Relaxed structures: P4/mbm Nb3Si2(111) on Pm-3m HoMg(100)

2 cells of Nb3Si2(111) on 8 of HoMg(100), with [01-1] along [010]; the film is strained by +2.8% and −1.7% in the plane and −0.1% along its normal. The learned potential PET-MAD placed the film on the substrate, for up to three pairs of terminations. DFT then relaxed up to 6 Å on each side of the interface, with the rest of the substrate held and the rest of the film rigid, and the same atoms of each slab alone.

The interface (32 Ho, 32 Mg, 60 Nb and 40 Si atoms), relaxed in r2SCAN+rVV10:
164
Lattice="-7.5273 0 0 -3.7637 -15.0547 0 0 0 43.2" pbc="T T F"
Mg -9.409 -13.173 7.347
Mg -5.646 -13.173 7.347
Mg -9.409 -9.409 7.347
Mg -5.646 -9.409 7.347
Mg -5.646 -5.646 7.347
Mg -1.882 -5.646 7.347
Mg -5.646 -1.882 7.347
Mg -1.882 -1.882 7.347
Ho -7.529 -11.291 9.321
Ho -3.766 -11.291 9.321
Ho -7.529 -7.528 9.321
Ho -3.766 -7.528 9.321
Ho -7.529 -3.764 9.321
Ho -3.766 -3.764 9.321
Ho -3.766 0 9.321
Ho -0.002 0 9.321
Mg -9.408 -13.173 11.248
Mg -5.644 -13.173 11.248
Mg -9.408 -9.41 11.248
Mg -5.644 -9.41 11.248
Mg -5.644 -5.646 11.248
Mg -1.88 -5.646 11.248
Mg -5.644 -1.882 11.248
Mg -1.881 -1.882 11.248
Ho -7.527 -11.291 13.14
Ho -3.764 -11.291 13.14
Ho -7.527 -7.527 13.14
Ho -3.764 -7.527 13.14
Ho -7.527 -3.764 13.14
Ho -3.764 -3.764 13.14
Ho -3.764 0 13.14
Ho 0 0 13.14
Mg -9.409 -13.173 15.022
Mg -5.646 -13.173 15.022
Mg -9.409 -9.409 15.022
Mg -5.646 -9.409 15.022
Mg -5.645 -5.646 15.022
Mg -1.882 -5.646 15.022
Mg -5.646 -1.882 15.022
Mg -1.882 -1.882 15.022
Ho -3.778 -3.713 16.828
Ho -3.731 -0.003 16.77
Ho -7.546 -7.588 16.933
Ho -3.83 -7.577 16.872
Ho -7.481 -0.033 16.921
Ho -3.806 -11.322 17.036
Ho -7.538 -11.175 17.005
Ho -7.467 -3.704 17.007
Mg -1.984 -5.615 18.532
Mg -9.217 -13.305 18.776
Mg -5.821 -13.299 18.817
Mg -5.58 -5.736 18.808
Mg -5.313 -1.786 18.809
Mg -1.926 -1.761 18.858
Mg -5.596 -9.304 19.089
Mg -2.333 -9.313 19.075
Ho -7.911 -7.332 20.461
Ho -3.611 -3.867 20.513
Ho -7.895 -11.241 20.647
Ho -7.129 -0.082 20.557
Ho -7.326 -3.632 20.775
Ho -3.983 -11.778 20.881
Ho -4.185 -7.324 21.628
Ho -6.535 -14.838 21.663
Si -4.896 -1.685 21.971
Si -6.426 -9.099 22.089
Nb -9.169 -14.143 23.004
Nb -8.912 -9.035 23.067
Nb -7.159 -6.596 23.106
Nb -2.514 -2.792 23.063
Nb -4.334 -10.306 23.205
Nb -5.152 -4.034 23.197
Nb -7.16 -1.487 23.227
Si -9.597 -11.602 23.341
Nb -6.903 -11.534 23.258
Si -7.795 -4.062 23.556
Nb -4.1 -13.266 23.977
Nb -2.266 -5.671 23.984
Si -6.84 -13.822 24.323
Si -3.418 -8.135 24.306
Si -4.874 -6.29 24.302
Si -1.687 -0.624 24.309
Nb -6.05 -8.689 24.79
Nb -4.237 -1.197 24.786
Si -8.168 -10.371 25.123
Si -6.3 -2.875 25.162
Nb -8.769 -12.922 25.807
Nb -5.982 -11.678 25.78
Nb -3.192 -10.354 25.773
Nb -8.793 -7.888 25.781
Nb -6.864 -5.432 25.799
Nb -4.104 -4.158 25.784
Nb -1.352 -2.833 25.792
Nb -6.964 -0.376 25.775
Si -3.806 -12.942 26.476
Si -1.917 -5.412 26.479
Nb -3.967 -7.081 26.749
Nb -5.869 -14.601 26.76
Si -5.152 -9.519 27.184
Si -6.56 -7.587 27.186
Si -3.293 -1.984 27.18
Si -4.696 -0.054 27.162
Nb -7.748 -10.02 27.634
Nb -5.872 -2.497 27.646
Si -9.815 -11.693 27.9
Si -7.933 -4.166 27.9
Nb -10.416 -14.259 28.595
Nb -7.634 -12.979 28.593
Nb -4.854 -11.701 28.588
Nb -2.932 -9.217 28.591
Nb -8.535 -6.732 28.595
Nb -5.753 -5.452 28.593
Nb -2.973 -4.174 28.588
Nb -1.05 -1.69 28.591
Si -5.455 -14.268 29.284
Si -3.573 -6.741 29.284
Nb -5.636 -8.385 29.565
Nb -3.754 -0.857 29.565
Si -6.828 -10.847 30.008
Si -8.215 -8.908 29.991
Si -4.946 -3.32 30.008
Si -6.333 -1.381 29.991
Nb -9.408 -11.37 30.431
Nb -7.526 -3.843 30.431
Si -3.941 -13.033 30.689
Si -2.059 -5.505 30.689
Nb -9.317 -14.324 31.443
Nb -6.528 -13.047 31.385
Nb -4.614 -10.567 31.436
Nb -2.685 -8.084 31.396
Nb -7.435 -6.797 31.443
Nb -4.646 -5.52 31.385
Nb -2.732 -3.039 31.436
Nb -0.803 -0.557 31.396
Si -5.281 -8.103 32.102
Si -3.399 -0.576 32.102
Nb -7.318 -9.732 32.363
Nb -5.436 -2.205 32.363
Si -8.482 -12.188 32.806
Si -9.903 -10.255 32.797
Si -6.6 -4.661 32.806
Si -8.021 -2.728 32.797
Nb -3.563 -12.719 33.196
Nb -1.682 -5.192 33.196
Si -5.644 -14.402 33.466
Si -3.762 -6.875 33.466
Nb -8.235 -14.416 34.159
Nb -6.241 -11.892 34.239
Nb -4.392 -9.458 34.167
Nb -6.353 -6.888 34.159
Nb -4.359 -4.364 34.239
Nb -2.51 -1.931 34.167
Nb -9.099 -8.091 34.274
Nb -7.217 -0.564 34.274
Nb -9.017 -11.091 35.033
Si -6.929 -9.413 35.023
Nb -7.135 -3.564 35.033
Si -5.047 -1.885 35.023
Si -10.165 -13.492 35.674
Si -4.05 -11.599 35.682
Si -8.283 -5.964 35.674
Si -2.168 -4.072 35.682
Nb -5.203 -13.975 35.811
Nb -3.321 -6.447 35.811

The strained slab of P4/mbm Nb3Si2(111) alone (60 Nb and 40 Si atoms), relaxed in r2SCAN+rVV10:
100
Lattice="-7.5273 0 0 -3.7637 -15.0547 0 0 0 26.88" pbc="T T F"
Si -6.577 -9.118 6.627
Si -4.695 -1.591 6.627
Nb -9.101 -14.223 7.527
Nb -4.428 -10.333 7.54
Nb -7.219 -6.695 7.527
Nb -2.546 -2.805 7.54
Nb -8.952 -9.037 7.639
Nb -7.07 -1.509 7.639
Nb -7.028 -11.482 7.65
Nb -5.147 -3.955 7.65
Si -9.689 -11.634 7.81
Si -7.807 -4.106 7.81
Nb -4.153 -13.247 8.477
Nb -2.272 -5.719 8.477
Si -6.806 -13.817 8.678
Si -3.541 -8.165 8.693
Si -4.925 -6.29 8.678
Si -1.659 -0.638 8.693
Nb -6.131 -8.717 9.27
Nb -4.249 -1.19 9.27
Si -8.215 -10.422 9.604
Si -6.333 -2.894 9.604
Nb -8.782 -12.963 10.241
Nb -6.007 -11.689 10.218
Nb -3.257 -10.401 10.209
Nb -8.847 -7.909 10.215
Nb -6.9 -5.436 10.241
Nb -4.125 -4.161 10.218
Nb -1.375 -2.873 10.209
Nb -6.965 -0.382 10.215
Si -3.834 -12.967 10.946
Si -1.952 -5.439 10.946
Nb -5.899 -14.629 11.194
Nb -4.017 -7.102 11.194
Si -5.179 -9.526 11.635
Si -6.588 -7.597 11.634
Si -3.297 -1.999 11.635
Si -4.706 -0.07 11.634
Nb -7.77 -10.035 12.092
Nb -5.888 -2.507 12.092
Si -9.837 -11.708 12.345
Si -7.955 -4.18 12.345
Nb -10.439 -14.273 13.041
Nb -7.657 -12.993 13.038
Nb -4.877 -11.716 13.034
Nb -2.954 -9.232 13.037
Nb -8.557 -6.746 13.041
Nb -5.775 -5.466 13.038
Nb -2.995 -4.188 13.034
Nb -1.072 -1.704 13.037
Si -5.477 -14.283 13.73
Si -3.595 -6.755 13.73
Nb -5.658 -8.399 14.011
Nb -3.777 -0.872 14.011
Si -8.238 -8.923 14.436
Si -6.356 -1.396 14.436
Si -6.85 -10.861 14.454
Si -4.968 -3.334 14.454
Nb -9.43 -11.385 14.877
Nb -7.548 -3.857 14.877
Si -3.963 -13.047 15.134
Si -2.082 -5.52 15.134
Nb -6.55 -13.061 15.83
Nb -2.707 -8.099 15.841
Nb -4.669 -5.534 15.83
Nb -0.825 -0.571 15.841
Nb -9.339 -14.338 15.888
Nb -4.636 -10.581 15.881
Nb -7.457 -6.811 15.888
Nb -2.754 -3.054 15.881
Si -5.303 -8.118 16.547
Si -3.421 -0.59 16.547
Nb -7.34 -9.747 16.809
Nb -5.458 -2.22 16.809
Si -9.925 -10.27 17.243
Si -8.043 -2.742 17.243
Si -8.505 -12.203 17.251
Si -6.623 -4.676 17.251
Nb -3.586 -12.734 17.642
Nb -1.704 -5.206 17.642
Si -5.666 -14.417 17.912
Si -3.784 -6.889 17.912
Nb -8.258 -14.43 18.605
Nb -4.414 -9.473 18.612
Nb -6.376 -6.903 18.605
Nb -2.532 -1.945 18.612
Nb -6.263 -11.906 18.684
Nb -9.121 -8.106 18.72
Nb -4.381 -4.379 18.684
Nb -7.239 -0.579 18.72
Nb -9.039 -11.106 19.478
Si -6.951 -9.427 19.468
Nb -7.157 -3.578 19.478
Si -5.07 -1.9 19.468
Si -10.187 -13.506 20.119
Si -4.072 -11.613 20.128
Si -8.306 -5.979 20.119
Si -2.19 -4.086 20.128
Nb -5.225 -13.989 20.257
Nb -3.343 -6.462 20.257

The interface (32 Ho, 32 Mg, 60 Nb and 40 Si atoms), relaxed in r2SCAN+rVV10:
164
Lattice="-7.5273 0 0 -3.7637 -15.0547 0 0 0 43.2" pbc="T T F"
Mg -9.409 -13.173 7.216
Mg -5.646 -13.173 7.216
Mg -9.409 -9.409 7.216
Mg -5.646 -9.409 7.216
Mg -5.646 -5.646 7.216
Mg -1.882 -5.646 7.216
Mg -5.646 -1.882 7.216
Mg -1.882 -1.882 7.216
Ho -7.529 -11.291 9.19
Ho -3.766 -11.291 9.19
Ho -7.529 -7.528 9.19
Ho -3.766 -7.528 9.19
Ho -7.529 -3.764 9.19
Ho -3.766 -3.764 9.19
Ho -3.766 0 9.19
Ho -0.002 0 9.19
Mg -9.408 -13.173 11.117
Mg -5.644 -13.173 11.117
Mg -9.408 -9.41 11.117
Mg -5.644 -9.41 11.117
Mg -5.644 -5.646 11.117
Mg -1.88 -5.646 11.117
Mg -5.644 -1.882 11.117
Mg -1.881 -1.882 11.117
Ho -7.527 -11.291 13.01
Ho -3.764 -11.291 13.01
Ho -7.527 -7.527 13.01
Ho -3.764 -7.527 13.01
Ho -7.527 -3.764 13.01
Ho -3.764 -3.764 13.01
Ho -3.764 0 13.01
Ho 0 0 13.01
Mg -9.409 -13.173 14.891
Mg -5.646 -13.173 14.891
Mg -9.409 -9.409 14.891
Mg -5.646 -9.409 14.891
Mg -5.645 -5.646 14.891
Mg -1.882 -5.646 14.891
Mg -5.646 -1.882 14.891
Mg -1.882 -1.882 14.891
Ho -7.584 -11.281 16.615
Ho -7.492 -7.523 16.67
Ho -11.283 -15.036 16.768
Ho -7.513 -15.046 16.814
Ho -3.708 -11.32 16.848
Ho -3.747 -7.515 16.754
Ho -3.76 -3.865 16.825
Ho -7.596 -3.654 16.913
Mg -5.772 -9.545 18.376
Mg -9.156 -12.989 18.745
Mg -5.833 -12.983 18.727
Mg -9.319 -9.31 18.686
Mg -1.703 -5.858 18.706
Mg -5.822 -5.648 18.734
Mg -5.401 -1.957 18.741
Mg -2.205 -1.904 18.971
Ho -3.756 -14.988 20.023
Ho -4.232 -7.941 20.376
Ho -7.424 -10.679 20.781
Ho -3.494 -4.452 20.777
Ho -7.457 -3.475 20.814
Ho -3.547 -11.455 20.974
Ho -7.714 -14.764 21.153
Ho -7.655 -6.712 21.557
Si -9.348 -9.043 22.114
Si -4.901 -14.234 22.408
Si -2.877 -6.814 22.418
Si -7.109 -1.183 22.491
Nb -2.189 -1.765 22.96
Nb -4.277 -9.354 23.082
Si -6.216 -11.112 23.188
Si -4.375 -3.396 23.155
Nb -6.948 -8.626 23.841
Nb -2.141 -4.692 23.798
Nb -8.829 -10.991 23.868
Nb -4.864 -5.959 23.871
Nb -6.874 -3.406 23.943
Nb -4.97 -1.007 23.933
Nb -6.777 -13.555 24.019
Nb -4.077 -12.298 24.026
Si -9.393 -13.573 24.266
Si -7.486 -6.043 24.371
Nb -2.016 -7.691 24.787
Nb -0.135 -0.133 24.867
Si -3.241 -10.116 25.301
Si -4.682 -8.182 25.267
Si -1.346 -2.611 25.276
Si -2.745 -0.705 25.285
Nb -5.876 -10.634 25.744
Nb -3.919 -3.123 25.725
Si -7.94 -12.326 25.974
Si -5.997 -4.807 25.957
Nb -3.823 -6.07 26.62
Nb -8.586 -4.802 26.64
Nb -8.485 -14.877 26.696
Nb -5.739 -13.601 26.675
Nb -10.487 -12.317 26.672
Nb -8.54 -9.845 26.665
Nb -6.62 -7.334 26.676
Nb -6.64 -2.326 26.65
Si -9.192 -7.352 27.336
Si -11.063 -14.888 27.369
Nb -3.707 -9.006 27.647
Nb -1.817 -1.499 27.648
Si -4.91 -11.467 28.084
Si -6.298 -9.529 28.067
Si -3.028 -3.94 28.084
Si -4.416 -2.002 28.067
Nb -7.49 -11.991 28.507
Nb -5.608 -4.463 28.507
Si -9.55 -13.636 28.788
Si -7.668 -6.109 28.788
Nb -7.37 -14.922 29.481
Nb -4.59 -13.644 29.477
Nb -10.194 -11.16 29.48
Nb -8.27 -8.675 29.484
Nb -5.488 -7.395 29.481
Nb -2.708 -6.117 29.477
Nb -8.313 -3.633 29.48
Nb -6.388 -1.147 29.484
Si -3.308 -8.684 30.173
Si -1.427 -1.157 30.173
Nb -5.372 -10.327 30.454
Nb -3.49 -2.8 30.454
Si -6.568 -12.792 30.884
Si -7.972 -10.876 30.874
Si -4.686 -5.264 30.884
Si -6.09 -3.348 30.874
Nb -9.148 -13.33 31.296
Nb -7.266 -5.803 31.296
Si -11.217 -14.985 31.587
Si -9.336 -7.457 31.587
Nb -6.25 -14.976 32.295
Nb -4.35 -12.509 32.306
Nb -9.938 -10.006 32.297
Nb -7.17 -8.739 32.319
Nb -4.368 -7.449 32.295
Nb -2.468 -4.982 32.306
Nb -8.056 -2.478 32.297
Nb -5.288 -1.212 32.319
Si -4.96 -9.994 32.99
Si -3.079 -2.466 32.99
Nb -7.043 -11.684 33.239
Nb -5.161 -4.156 33.239
Si -9.651 -12.228 33.625
Si -7.77 -4.7 33.625
Si -8.24 -14.138 33.682
Si -6.358 -6.611 33.682
Nb -10.847 -14.668 34.077
Nb -8.965 -7.141 34.077
Si -3.477 -8.78 34.744
Si -1.595 -1.253 34.744
Nb -4.134 -11.408 34.949
Nb -6.139 -8.855 34.948
Nb -2.252 -3.881 34.949
Nb -4.258 -1.328 34.948
Nb -6.031 -13.722 35.009
Nb -8.76 -10.152 34.973
Nb -4.149 -6.195 35.009
Nb -6.878 -2.625 34.973
Nb -8.661 -12.888 35.825
Nb -6.779 -5.361 35.825
Si -6.574 -11.285 35.938
Si -4.692 -3.758 35.938

The strained slab of P4/mbm Nb3Si2(111) alone (60 Nb and 40 Si atoms), relaxed in r2SCAN+rVV10:
100
Lattice="-7.5273 0 0 -3.7637 -15.0547 0 0 0 26.88" pbc="T T F"
Si -4.866 -14.444 6.697
Si -9.123 -8.8 6.682
Si -2.984 -6.917 6.697
Si -7.242 -1.273 6.682
Si -6.261 -10.996 7.297
Nb -4.121 -9.284 7.31
Si -4.38 -3.469 7.297
Nb -2.24 -1.756 7.31
Nb -4.143 -12.281 8.117
Nb -6.924 -8.57 8.128
Nb -2.261 -4.753 8.117
Nb -5.042 -1.042 8.128
Nb -6.783 -13.54 8.183
Nb -8.803 -10.928 8.167
Nb -4.901 -6.013 8.183
Nb -6.921 -3.4 8.167
Si -9.426 -13.55 8.426
Si -7.544 -6.023 8.426
Nb -2.03 -7.664 9.111
Nb -0.148 -0.136 9.111
Si -3.268 -10.159 9.538
Si -4.688 -8.216 9.531
Si -1.386 -2.631 9.538
Si -2.806 -0.689 9.531
Nb -5.855 -10.657 9.958
Nb -3.973 -3.13 9.958
Si -7.946 -12.347 10.183
Si -6.064 -4.82 10.183
Nb -8.525 -14.881 10.913
Nb -5.744 -13.602 10.889
Nb -10.5 -12.344 10.892
Nb -8.55 -9.851 10.894
Nb -6.644 -7.353 10.913
Nb -3.863 -6.075 10.889
Nb -8.618 -4.817 10.892
Nb -6.668 -2.324 10.894
Si -11.091 -14.891 11.615
Si -9.209 -7.363 11.615
Nb -3.726 -9.031 11.888
Nb -1.844 -1.504 11.888
Si -4.93 -11.476 12.32
Si -6.317 -9.538 12.303
Si -3.048 -3.949 12.32
Si -4.436 -2.01 12.303
Nb -7.51 -12 12.743
Nb -5.628 -4.472 12.743
Si -9.57 -13.645 13.024
Si -7.688 -6.118 13.024
Nb -7.39 -14.931 13.717
Nb -4.61 -13.653 13.713
Nb -10.214 -11.169 13.716
Nb -8.29 -8.684 13.72
Nb -5.508 -7.404 13.717
Nb -2.728 -6.126 13.713
Nb -8.332 -3.642 13.716
Nb -6.408 -1.156 13.72
Si -3.328 -8.693 14.409
Si -1.446 -1.165 14.409
Nb -5.391 -10.336 14.69
Nb -3.51 -2.809 14.69
Si -6.588 -12.801 15.12
Si -7.991 -10.885 15.11
Si -4.706 -5.273 15.12
Si -6.11 -3.357 15.11
Nb -9.167 -13.339 15.532
Nb -7.286 -5.811 15.532
Si -11.237 -14.994 15.823
Si -9.355 -7.467 15.823
Nb -6.27 -14.985 16.531
Nb -4.37 -12.518 16.542
Nb -9.958 -10.015 16.533
Nb -4.388 -7.458 16.531
Nb -2.488 -4.991 16.542
Nb -8.076 -2.487 16.533
Nb -7.19 -8.748 16.555
Nb -5.308 -1.221 16.555
Si -4.98 -10.003 17.226
Si -3.098 -2.475 17.226
Nb -7.063 -11.693 17.475
Nb -5.181 -4.165 17.475
Si -8.26 -14.147 17.918
Si -9.671 -12.237 17.861
Si -6.378 -6.62 17.918
Si -7.789 -4.709 17.861
Nb -10.867 -14.677 18.313
Nb -8.985 -7.15 18.313
Si -3.497 -8.789 18.98
Si -1.615 -1.262 18.98
Nb -6.051 -13.731 19.245
Nb -4.153 -11.417 19.185
Nb -8.78 -10.161 19.209
Nb -6.159 -8.864 19.184
Nb -4.169 -6.204 19.245
Nb -2.272 -3.89 19.185
Nb -6.898 -2.634 19.209
Nb -4.277 -1.337 19.184
Nb -8.681 -12.897 20.061
Nb -6.799 -5.37 20.061
Si -6.594 -11.294 20.174
Si -4.712 -3.767 20.174

The interface (32 Ho, 32 Mg, 60 Nb and 40 Si atoms), relaxed in r2SCAN+rVV10:
164
Lattice="-7.5273 0 0 -3.7637 -15.0547 0 0 0 43.2" pbc="T T F"
Mg -9.409 -13.173 7.223
Mg -5.646 -13.173 7.223
Mg -9.409 -9.409 7.223
Mg -5.646 -9.409 7.223
Mg -5.646 -5.646 7.223
Mg -1.882 -5.646 7.223
Mg -5.646 -1.882 7.223
Mg -1.882 -1.882 7.223
Ho -7.529 -11.291 9.197
Ho -3.766 -11.291 9.197
Ho -7.529 -7.528 9.197
Ho -3.766 -7.528 9.197
Ho -7.529 -3.764 9.197
Ho -3.766 -3.764 9.197
Ho -3.766 0 9.197
Ho -0.002 0 9.197
Mg -9.408 -13.173 11.124
Mg -5.644 -13.173 11.124
Mg -9.408 -9.41 11.124
Mg -5.644 -9.41 11.124
Mg -5.644 -5.646 11.124
Mg -1.88 -5.646 11.124
Mg -5.644 -1.882 11.124
Mg -1.881 -1.882 11.124
Ho -7.527 -11.291 13.016
Ho -3.764 -11.291 13.016
Ho -7.527 -7.527 13.016
Ho -3.764 -7.527 13.016
Ho -7.527 -3.764 13.016
Ho -3.764 -3.764 13.016
Ho -3.764 0 13.016
Ho 0 0 13.016
Mg -9.409 -13.173 14.898
Mg -5.646 -13.173 14.898
Mg -9.409 -9.409 14.898
Mg -5.646 -9.409 14.898
Mg -5.645 -5.646 14.898
Mg -1.882 -5.646 14.898
Mg -5.646 -1.882 14.898
Mg -1.882 -1.882 14.898
Ho -3.813 -14.982 16.721
Ho -3.754 -11.282 16.689
Ho -7.478 -3.875 16.676
Ho -7.497 -15.03 16.809
Ho -7.462 -11.37 16.831
Ho -3.781 -3.78 16.835
Ho -7.568 -7.566 16.93
Ho -3.803 -7.472 16.863
Mg -1.588 -2.067 18.527
Mg -5.825 -1.852 18.49
Mg -9.483 -13.163 18.625
Mg -9.468 -9.601 18.64
Mg -5.605 -9.555 18.772
Mg -1.815 -5.448 18.928
Mg -5.971 -5.57 18.959
Mg -5.104 -12.953 19.069
Ho -3.186 -0.195 20.286
Ho -3.818 -7.488 20.396
Ho -4.114 -3.379 20.528
Ho -7.469 -11.544 20.568
Ho -7.841 -7.926 20.812
Ho -6.973 -0.105 20.892
Ho -3.342 -10.778 21.328
Ho -8.221 -3.418 21.279
Nb -5.375 -12.778 22.421
Si -5.68 -6.542 22.366
Nb -3.392 -5.188 22.477
Si -7.642 -14.01 22.567
Nb -1.655 -0.355 23.249
Nb -6.059 -9.097 23.287
Nb -4.271 -1.527 23.317
Nb -8.185 -11.599 23.444
Nb -3.453 -7.83 23.388
Nb -8.104 -6.425 23.426
Nb -6.211 -4.144 23.387
Nb -10.024 -13.927 23.485
Si -8.751 -9.091 23.524
Si -6.904 -1.578 23.627
Nb -1.33 -3.25 24.338
Nb -3.219 -10.73 24.376
Si -5.846 -11.324 24.598
Si -3.949 -3.774 24.613
Si -4.516 -13.255 24.767
Si -2.577 -5.706 24.793
Nb -5.185 -6.244 25.121
Nb -7.065 -13.801 25.165
Si -7.25 -7.939 25.344
Si -5.398 -0.41 25.381
Nb -9.776 -12.957 26.087
Nb -7.812 -10.461 26.076
Nb -5.056 -9.194 26.053
Nb -2.269 -7.913 26.101
Nb -7.858 -5.423 26.079
Nb -5.938 -2.926 26.082
Nb -3.186 -1.655 26.065
Nb -0.409 -0.404 26.084
Si -2.875 -10.467 26.817
Si -0.995 -2.943 26.799
Nb -4.954 -12.109 27.092
Nb -3.072 -4.577 27.092
Si -6.114 -14.575 27.513
Si -7.532 -12.64 27.487
Si -4.234 -7.05 27.494
Si -5.639 -5.113 27.488
Nb -6.825 -7.575 27.93
Nb -4.944 -0.048 27.93
Si -8.886 -9.221 28.211
Si -7.004 -1.694 28.211
Nb -3.885 -14.272 28.903
Nb -9.488 -11.787 28.907
Nb -6.706 -10.507 28.904
Nb -3.926 -9.229 28.9
Nb -2.003 -6.745 28.903
Nb -7.606 -4.259 28.907
Nb -4.824 -2.979 28.904
Nb -2.044 -1.702 28.9
Si -4.526 -11.796 29.596
Si -2.644 -4.269 29.596
Nb -6.589 -13.44 29.877
Nb -4.707 -5.912 29.877
Si -9.168 -13.963 30.302
Si -5.899 -8.374 30.32
Si -7.287 -6.436 30.302
Si -4.017 -0.847 30.32
Nb -8.485 -8.902 30.728
Nb -6.603 -1.374 30.728
Si -3.02 -10.564 30.992
Si -1.138 -3.037 30.992
Nb -3.631 -13.108 31.72
Nb -8.38 -11.848 31.728
Nb -5.579 -10.577 31.712
Nb -3.679 -8.083 31.721
Nb -1.749 -5.58 31.72
Nb -6.498 -4.32 31.728
Nb -3.697 -3.05 31.712
Nb -1.798 -0.555 31.721
Si -6.187 -13.115 32.427
Si -4.305 -5.587 32.427
Nb -8.258 -14.782 32.665
Nb -6.376 -7.254 32.665
Si -7.555 -9.717 33.096
Si -8.97 -7.782 33.082
Si -5.673 -2.19 33.096
Si -7.088 -0.255 33.082
Nb -2.682 -10.282 33.489
Nb -0.8 -2.755 33.489
Si -4.708 -11.928 34.113
Si -2.826 -4.401 34.113
Nb -5.335 -14.54 34.443
Nb -7.344 -11.935 34.444
Nb -3.453 -7.012 34.443
Nb -5.462 -4.408 34.444
Nb -9.98 -13.176 34.523
Nb -5.324 -9.373 34.513
Nb -8.098 -5.649 34.523
Nb -3.442 -1.845 34.513
Si -7.862 -14.466 35.319
Nb -8.096 -8.629 35.318
Si -5.98 -6.939 35.319
Nb -6.214 -1.102 35.318
Si -9.22 -10.978 35.909
Si -3.091 -9.116 35.913
Si -7.338 -3.451 35.909
Si -1.209 -1.588 35.913

The strained slab of P4/mbm Nb3Si2(111) alone (60 Nb and 40 Si atoms), relaxed in r2SCAN+rVV10:
100
Lattice="-7.5273 0 0 -3.7637 -15.0547 0 0 0 26.88" pbc="T T F"
Si -7.537 -14.234 6.717
Si -5.655 -6.706 6.717
Nb -5.483 -12.626 6.784
Nb -3.602 -5.098 6.784
Nb -8.114 -11.776 7.631
Nb -3.448 -7.864 7.648
Nb -6.232 -4.249 7.631
Nb -1.567 -0.337 7.648
Nb -9.977 -14.109 7.68
Nb -6.079 -9.125 7.709
Nb -8.095 -6.582 7.68
Nb -4.197 -1.598 7.709
Si -8.738 -9.206 7.859
Si -6.856 -1.679 7.859
Nb -3.259 -10.846 8.538
Nb -1.378 -3.319 8.538
Si -5.877 -11.379 8.94
Si -3.995 -3.852 8.94
Si -4.455 -13.289 8.983
Si -2.573 -5.761 8.982
Nb -7.056 -13.824 9.404
Nb -5.174 -6.297 9.404
Si -7.267 -7.985 9.655
Si -5.385 -0.458 9.655
Nb -9.751 -13.002 10.319
Nb -5.056 -9.25 10.316
Nb -2.298 -7.958 10.341
Nb -7.869 -5.474 10.319
Nb -3.174 -1.722 10.316
Nb -0.416 -0.431 10.341
Nb -7.835 -10.531 10.366
Nb -5.954 -3.004 10.366
Si -2.879 -10.523 11.04
Si -0.997 -2.996 11.04
Nb -4.939 -12.193 11.333
Nb -3.058 -4.665 11.333
Si -6.124 -14.637 11.764
Si -7.529 -12.707 11.761
Si -4.242 -7.109 11.764
Si -5.647 -5.18 11.76
Nb -6.834 -7.636 12.19
Nb -4.953 -0.108 12.19
Si -8.895 -9.281 12.472
Si -7.013 -1.754 12.472
Nb -3.894 -14.333 13.163
Nb -9.497 -11.847 13.167
Nb -6.715 -10.567 13.164
Nb -3.935 -9.289 13.16
Nb -2.012 -6.805 13.163
Nb -7.615 -4.319 13.167
Nb -4.833 -3.04 13.164
Nb -2.053 -1.762 13.16
Si -4.535 -11.856 13.856
Si -2.653 -4.329 13.856
Nb -6.598 -13.5 14.137
Nb -4.717 -5.972 14.137
Si -9.177 -14.024 14.562
Si -5.908 -8.435 14.58
Si -7.296 -6.496 14.562
Si -4.026 -0.907 14.58
Nb -8.494 -8.962 14.989
Nb -6.612 -1.435 14.989
Si -3.029 -10.624 15.253
Si -1.147 -3.097 15.253
Nb -3.64 -13.168 15.981
Nb -8.389 -11.908 15.988
Nb -5.588 -10.637 15.972
Nb -3.689 -8.143 15.981
Nb -1.758 -5.641 15.981
Nb -6.507 -4.38 15.988
Nb -3.706 -3.11 15.972
Nb -1.807 -0.616 15.981
Si -6.196 -13.175 16.687
Si -4.314 -5.647 16.687
Nb -8.267 -14.842 16.926
Nb -6.385 -7.315 16.926
Si -8.979 -7.842 17.343
Si -7.097 -0.315 17.343
Si -7.564 -9.777 17.356
Si -5.682 -2.25 17.356
Nb -2.691 -10.342 17.749
Nb -0.809 -2.815 17.749
Si -4.717 -11.989 18.374
Si -2.836 -4.461 18.374
Nb -5.344 -14.6 18.704
Nb -7.353 -11.996 18.705
Nb -3.462 -7.072 18.704
Nb -5.471 -4.468 18.705
Nb -9.989 -13.236 18.783
Nb -5.333 -9.433 18.774
Nb -8.107 -5.709 18.783
Nb -3.451 -1.905 18.774
Si -7.871 -14.527 19.58
Nb -8.105 -8.69 19.578
Si -5.989 -6.999 19.58
Nb -6.223 -1.162 19.578
Si -9.229 -11.039 20.169
Si -3.1 -9.176 20.173
Si -7.347 -3.511 20.169
Si -1.218 -1.649 20.173
